Relaxed structures: I4/mmm Sr4As2O(101) on P-3m1 Ge2Sb2Te5(0001)

3 cells of Sr4As2O(101) on 8 of Ge2Sb2Te5(0001), with [13-1] along [5-4-10]; the film is strained by +1.3% and −0.2% in the plane and +0.0% along its normal. The learned potential PET-MAD placed the film on the substrate, for up to three pairs of terminations. DFT then relaxed up to 6 Å on each side of the interface, with the rest of the substrate held and the rest of the film rigid, and the same atoms of each slab alone.

The strained slab of I4/mmm Sr4As2O(101) alone (30 As, 15 O and 60 Sr atoms), relaxed in r2SCAN+rVV10:
105
Lattice="-2.1216 11.0243 0 -10.6082 -3.6748 0 0 0 35.84" pbc="T T F"
Sr -10.521 -1.237 7.06
Sr -4.156 4.887 7.06
Sr -8.4 7.337 7.06
As -4.884 -1.274 7.73
As -9.128 1.177 7.73
As -2.763 7.301 7.731
Sr -6.04 1.624 7.752
Sr -10.284 4.074 7.752
Sr -3.918 10.199 7.753
As -2.695 2.519 8.502
As -6.938 4.969 8.501
As -11.181 7.419 8.501
Sr -7.561 -1.008 9.678
Sr -1.195 5.116 9.678
Sr -5.438 7.564 9.678
O -6.158 1.418 10.214
O -10.401 3.87 10.214
O -4.035 9.995 10.214
Sr -4.051 0.168 10.272
Sr -8.293 2.62 10.272
Sr -1.929 8.745 10.272
Sr -0.632 1.194 11.045
Sr -4.872 3.643 11.046
Sr -9.118 6.094 11.046
As -9.725 0.139 12.032
As -3.36 6.263 12.032
As -7.603 8.713 12.032
Sr -6.516 0.795 12.582
Sr -10.759 3.245 12.582
Sr -4.394 9.37 12.582
As -3.335 1.415 13.206
As -7.578 3.865 13.206
As -11.822 6.315 13.206
Sr -8.207 -2.144 14.1
Sr -1.843 3.981 14.1
Sr -6.086 6.431 14.1
Sr -4.739 -1.025 14.902
O -6.858 0.205 14.902
Sr -8.982 1.425 14.902
O -11.101 2.655 14.902
Sr -2.617 7.549 14.902
O -4.737 8.779 14.902
Sr -1.268 0.095 15.705
Sr -5.511 2.544 15.705
Sr -9.754 4.994 15.705
As -10.38 -1.017 16.598
As -4.015 5.107 16.598
As -8.258 7.557 16.598
Sr -7.203 -0.395 17.221
Sr -11.447 2.055 17.221
Sr -5.082 8.18 17.221
As -4.022 0.225 17.846
As -8.266 2.675 17.846
As -1.901 8.8 17.846
Sr -2.53 2.791 18.74
Sr -6.773 5.241 18.74
Sr -11.016 7.691 18.74
O -7.545 -0.985 19.542
Sr -9.669 0.234 19.541
O -1.181 5.139 19.542
Sr -3.304 6.359 19.541
O -5.424 7.589 19.542
Sr -7.547 8.809 19.541
Sr -6.198 1.354 20.345
Sr -10.441 3.804 20.345
Sr -4.076 9.929 20.345
As -0.459 1.467 21.238
As -4.702 3.917 21.238
As -8.945 6.367 21.238
Sr -7.89 -1.585 21.861
Sr -1.526 4.539 21.861
Sr -5.769 6.989 21.861
As -4.709 -0.965 22.485
As -8.953 1.485 22.485
As -2.588 7.609 22.485
Sr -3.217 1.601 23.379
Sr -7.46 4.05 23.379
Sr -11.703 6.5 23.379
O -8.276 -2.258 24.154
Sr -10.384 -1.005 24.156
O -1.911 3.867 24.154
Sr -4.019 5.12 24.156
O -6.155 6.317 24.154
Sr -8.262 7.57 24.156
Sr -6.897 0.136 24.907
Sr -11.14 2.586 24.907
Sr -4.775 8.71 24.907
As -1.153 0.283 25.867
As -5.397 2.732 25.867
As -9.64 5.182 25.867
Sr -8.473 -2.6 26.584
Sr -2.108 3.525 26.584
Sr -6.351 5.975 26.584
As -9.623 0.303 26.948
As -3.258 6.428 26.948
As -7.502 8.878 26.948
Sr -3.841 0.533 27.558
Sr -8.084 2.983 27.558
Sr -12.327 5.433 27.558
O -2.773 2.378 28.635
O -7.017 4.828 28.635
O -11.26 7.278 28.635
Sr -0.354 1.667 28.803
Sr -4.597 4.117 28.803
Sr -8.841 6.567 28.803

The interface (30 As, 32 Ge, 15 O, 32 Sb, 60 Sr and 80 Te atoms), relaxed in r2SCAN+rVV10:
249
Lattice="-2.1216 11.0243 0 -10.6082 -3.6748 0 0 0 71.68" pbc="T T F"
Te -8.483 -2.448 7.778
Te -10.605 1.227 7.778
Te -6.362 1.227 7.778
Te -2.118 1.227 7.778
Te -8.483 4.902 7.778
Te -4.24 4.902 7.778
Te -6.362 8.577 7.778
Te -2.118 8.577 7.778
Sb -10.603 -3.671 9.483
Sb -8.481 0.004 9.483
Sb -4.238 0.004 9.483
Sb -10.603 3.679 9.483
Sb -6.359 3.679 9.483
Sb -2.116 3.679 9.483
Sb -8.481 7.353 9.483
Sb -4.238 7.353 9.483
Te -10.606 -1.223 11.499
Te -6.363 -1.223 11.499
Te -8.485 2.452 11.499
Te -4.241 2.452 11.499
Te -10.606 6.127 11.499
Te -6.363 6.127 11.499
Te -2.12 6.127 11.499
Te -4.241 9.802 11.499
Ge -8.486 -2.45 13.159
Ge -10.608 1.225 13.159
Ge -6.365 1.225 13.159
Ge -2.122 1.225 13.159
Ge -8.486 4.9 13.159
Ge -4.243 4.9 13.159
Ge -6.365 8.575 13.159
Ge -2.122 8.574 13.159
Te -8.486 0 14.878
Te -4.243 0 14.878
Te 0 0 14.878
Te -10.608 3.675 14.878
Te -6.365 3.675 14.878
Te -2.122 3.675 14.878
Te -8.486 7.349 14.878
Te -4.243 7.349 14.878
Ge -10.608 -1.225 16.597
Ge -6.365 -1.225 16.597
Ge -8.486 2.45 16.597
Ge -4.243 2.45 16.597
Ge -10.608 6.125 16.597
Ge -6.365 6.125 16.597
Ge -2.122 6.125 16.597
Ge -4.243 9.799 16.597
Te -8.486 -2.45 18.256
Te -10.608 1.225 18.256
Te -6.365 1.225 18.256
Te -2.122 1.225 18.256
Te -8.486 4.9 18.256
Te -4.243 4.9 18.256
Te -6.365 8.575 18.256
Te -2.122 8.574 18.256
Sb -8.486 0 20.285
Sb -4.243 0 20.285
Sb 0 0 20.285
Sb -10.608 3.675 20.285
Sb -6.365 3.675 20.285
Sb -2.122 3.675 20.285
Sb -8.486 7.349 20.285
Sb -4.243 7.349 20.285
Te -10.608 -1.225 21.988
Te -6.365 -1.225 21.988
Te -8.486 2.45 21.988
Te -4.243 2.45 21.988
Te -10.608 6.125 21.988
Te -6.365 6.125 21.988
Te -2.122 6.125 21.988
Te -4.243 9.799 21.988
Te -8.486 -2.45 25.098
Te -10.608 1.225 25.098
Te -6.365 1.225 25.098
Te -2.122 1.225 25.098
Te -8.486 4.9 25.098
Te -4.243 4.9 25.098
Te -6.365 8.575 25.098
Te -2.122 8.574 25.098
Sb -8.486 0 26.801
Sb -4.243 0 26.801
Sb 0 0 26.801
Sb -10.608 3.675 26.801
Sb -6.365 3.675 26.801
Sb -2.122 3.675 26.801
Sb -8.486 7.349 26.801
Sb -4.243 7.349 26.801
Te -10.608 -1.225 28.83
Te -6.365 -1.225 28.83
Te -8.486 2.45 28.83
Te -4.243 2.45 28.83
Te -10.608 6.125 28.83
Te -6.365 6.125 28.83
Te -2.122 6.125 28.83
Te -4.243 9.799 28.83
Ge -8.486 -2.45 30.489
Ge -10.608 1.225 30.489
Ge -6.365 1.225 30.489
Ge -2.122 1.225 30.489
Ge -8.486 4.9 30.489
Ge -4.243 4.9 30.489
Ge -6.365 8.575 30.489
Ge -2.122 8.574 30.489
Te -8.486 0 32.208
Te -4.243 0 32.208
Te 0 0 32.208
Te -10.608 3.675 32.208
Te -6.365 3.675 32.208
Te -2.122 3.675 32.208
Te -8.486 7.349 32.208
Te -4.243 7.349 32.208
Ge -10.608 -1.225 33.927
Ge -6.365 -1.225 33.927
Ge -8.486 2.45 33.927
Ge -4.243 2.45 33.927
Ge -10.608 6.125 33.927
Ge -6.365 6.125 33.927
Ge -2.122 6.125 33.927
Ge -4.243 9.799 33.927
Te -8.458 -2.461 35.584
Te -10.611 1.238 35.635
Te -6.412 1.239 35.595
Te -2.111 1.245 35.621
Te -8.492 4.923 35.62
Te -4.245 4.865 35.604
Te -6.352 8.591 35.606
Te -2.122 8.563 35.622
Sb -10.602 -3.593 37.526
Sb -4.345 0.011 37.54
Sb -4.242 7.297 37.538
Sb -8.481 0.009 37.634
Sb -10.628 3.672 37.577
Sb -6.358 3.703 37.648
Sb -2.076 3.709 37.63
Sb -8.494 7.297 37.641
Te -4.268 9.793 39.056
Te -8.458 2.391 39.337
Te -4.232 2.489 39.324
Te -10.57 6.165 39.348
Te -10.612 -1.252 39.38
Te -6.355 -1.206 39.363
Te -6.353 6.112 39.38
Te -2.095 6.14 39.363
Sr -6.154 1.362 41.973
Sr -10.421 3.837 41.972
Sr -4.011 10.001 42.233
O -3.739 0.694 42.346
O -7.961 3.168 42.3
O -12.21 5.583 42.337
Sr -2.665 2.6 43.236
Sr -6.868 5.054 43.213
Sr -11.096 7.471 43.233
As -7.49 -0.887 44.032
As -1.096 5.225 44.027
As -5.352 7.682 44.069
Sr -8.582 2.09 44.34
Sr -4.402 -0.376 44.364
Sr -2.197 8.153 44.364
As -5.334 2.836 45.049
As -9.56 5.276 45.045
As -1.072 0.391 45.064
Sr -10.196 -0.71 45.982
Sr -3.849 5.407 46.008
Sr -8.075 7.847 46.008
O -4.538 -0.697 46.811
Sr -6.701 0.462 46.771
O -8.779 1.749 46.803
Sr -10.932 2.904 46.771
O -2.408 7.872 46.811
Sr -4.566 9.046 46.764
Sr -3.257 1.519 47.557
Sr -7.5 3.969 47.557
Sr -11.744 6.419 47.557
As -8.126 -2.042 48.45
As -1.761 4.082 48.45
As -6.004 6.532 48.45
Sr -4.949 -1.42 49.074
Sr -9.193 1.03 49.074
Sr -2.828 7.155 49.074
As -6.012 1.65 49.698
As -10.255 4.1 49.698
As -3.89 10.225 49.698
Sr -10.884 -1.909 50.592
Sr -4.519 4.216 50.592
Sr -8.762 6.665 50.592
Sr -7.415 -0.79 51.394
O -9.535 0.439 51.394
Sr -1.051 5.334 51.394
O -3.17 6.564 51.394
Sr -5.294 7.784 51.394
O -7.413 9.014 51.394
Sr -3.944 0.329 52.197
Sr -8.188 2.779 52.197
Sr -1.823 8.904 52.197
As -2.448 2.892 53.09
As -6.691 5.342 53.09
As -10.935 7.792 53.09
Sr -9.88 -0.16 53.713
Sr -3.515 5.964 53.713
Sr -7.758 8.414 53.713
As -6.699 0.46 54.337
As -10.942 2.91 54.337
As -4.577 9.034 54.337
Sr -0.963 0.576 55.231
Sr -5.206 3.026 55.231
Sr -9.45 5.475 55.231
Sr -8.103 -1.981 56.033
O -10.222 -0.751 56.033
Sr -1.738 4.144 56.033
O -3.857 5.374 56.033
Sr -5.981 6.594 56.033
O -8.101 7.824 56.033
Sr -4.631 -0.861 56.837
Sr -8.875 1.589 56.837
Sr -2.51 7.714 56.837
As -3.135 1.702 57.729
As -7.379 4.152 57.729
As -11.622 6.602 57.729
Sr -10.567 -1.35 58.353
Sr -4.202 4.774 58.353
Sr -8.445 7.224 58.353
As -7.386 -0.73 58.977
As -11.629 1.719 58.977
As -5.265 7.844 58.977
Sr -1.612 -0.54 59.907
Sr -5.856 1.91 59.907
Sr -10.099 4.36 59.907
O -0.336 1.671 60.727
Sr -2.438 2.93 60.668
O -4.579 4.121 60.727
Sr -6.681 5.38 60.668
O -8.823 6.57 60.727
Sr -10.925 7.83 60.668
Sr -9.541 0.431 61.289
Sr -3.176 6.556 61.289
Sr -7.419 9.006 61.289
As -3.799 0.574 62.443
As -8.042 3.024 62.443
As -12.286 5.473 62.443
As -7.974 -1.764 63.223
Sr -0.454 1.464 63.214
Sr -4.697 3.913 63.214
As -1.609 4.361 63.223
Sr -8.941 6.363 63.214
As -5.853 6.81 63.223
Sr -6.587 0.654 63.913
Sr -10.831 3.104 63.913
Sr -4.466 9.229 63.913

The strained slab of I4/mmm Sr4As2O(101) alone (30 As, 15 O and 60 Sr atoms), relaxed in r2SCAN+rVV10:
105
Lattice="-2.1216 11.0243 0 -10.6082 -3.6748 0 0 0 35.84" pbc="T T F"
Sr -6.075 1.525 7.053
Sr -10.318 3.975 7.053
Sr -3.953 10.1 7.053
O -3.662 0.803 7.183
O -7.905 3.254 7.182
O -12.148 5.704 7.183
Sr -2.603 2.637 8.32
Sr -6.846 5.088 8.319
Sr -11.089 7.537 8.32
As -7.433 -0.828 8.867
As -1.069 5.297 8.867
As -5.312 7.747 8.868
Sr -4.353 -0.391 9.225
Sr -8.596 2.06 9.224
Sr -2.23 8.185 9.225
As -1.055 0.419 9.975
As -5.299 2.869 9.975
As -9.542 5.318 9.975
Sr -10.157 -0.646 10.934
Sr -3.793 5.478 10.934
Sr -8.035 7.927 10.934
O -4.556 -0.744 11.656
Sr -6.68 0.477 11.656
O -8.802 1.702 11.655
Sr -10.923 2.927 11.656
O -2.435 7.83 11.656
Sr -4.558 9.053 11.656
Sr -3.234 1.553 12.453
Sr -7.478 4.003 12.453
Sr -11.721 6.452 12.453
As -8.103 -2.009 13.346
As -1.738 4.116 13.346
As -5.981 6.566 13.346
Sr -4.927 -1.387 13.97
Sr -9.17 1.063 13.97
Sr -2.805 7.188 13.97
As -5.989 1.683 14.594
As -10.232 4.133 14.594
As -3.867 10.258 14.594
Sr -10.861 -1.876 15.488
Sr -4.496 4.249 15.488
Sr -8.74 6.699 15.488
Sr -7.393 -0.757 16.289
O -9.512 0.473 16.29
Sr -11.636 1.693 16.289
O -3.147 6.597 16.29
Sr -5.271 7.817 16.289
O -7.391 9.047 16.29
Sr -3.921 0.363 17.093
Sr -8.165 2.812 17.093
Sr -1.8 8.937 17.093
As -2.425 2.925 17.986
As -6.669 5.375 17.986
As -10.912 7.825 17.986
Sr -9.857 -0.127 18.609
Sr -3.492 5.998 18.609
Sr -7.736 8.447 18.609
As -6.676 0.493 19.233
As -10.919 2.943 19.233
As -4.555 9.068 19.233
Sr -0.94 0.609 20.127
Sr -5.184 3.059 20.127
Sr -9.427 5.509 20.127
Sr -8.08 -1.947 20.929
O -10.199 -0.717 20.929
Sr -1.715 4.177 20.929
O -3.835 5.407 20.929
Sr -5.958 6.627 20.929
O -8.078 7.857 20.929
Sr -4.609 -0.828 21.732
Sr -8.852 1.622 21.732
Sr -2.487 7.747 21.732
As -3.112 1.735 22.625
As -7.356 4.185 22.625
As -11.599 6.635 22.625
Sr -10.544 -1.317 23.249
Sr -4.179 4.808 23.249
Sr -8.423 7.257 23.249
As -7.363 -0.697 23.873
As -11.607 1.753 23.873
As -5.242 7.877 23.873
Sr -1.59 -0.506 24.803
Sr -5.833 1.943 24.803
Sr -10.076 4.393 24.803
O -10.921 -1.971 25.622
Sr -2.415 2.964 25.564
O -4.556 4.154 25.622
Sr -6.659 5.413 25.564
O -8.8 6.604 25.622
Sr -10.902 7.863 25.564
Sr -9.518 0.465 26.185
Sr -3.153 6.589 26.185
Sr -7.396 9.039 26.185
As -3.776 0.607 27.339
As -8.02 3.057 27.339
As -12.263 5.507 27.339
As -7.951 -1.731 28.119
Sr -0.431 1.497 28.11
Sr -4.675 3.947 28.11
As -1.586 4.394 28.119
Sr -8.918 6.397 28.11
As -5.83 6.844 28.119
Sr -6.564 0.688 28.809
Sr -10.808 3.138 28.809
Sr -4.443 9.262 28.809
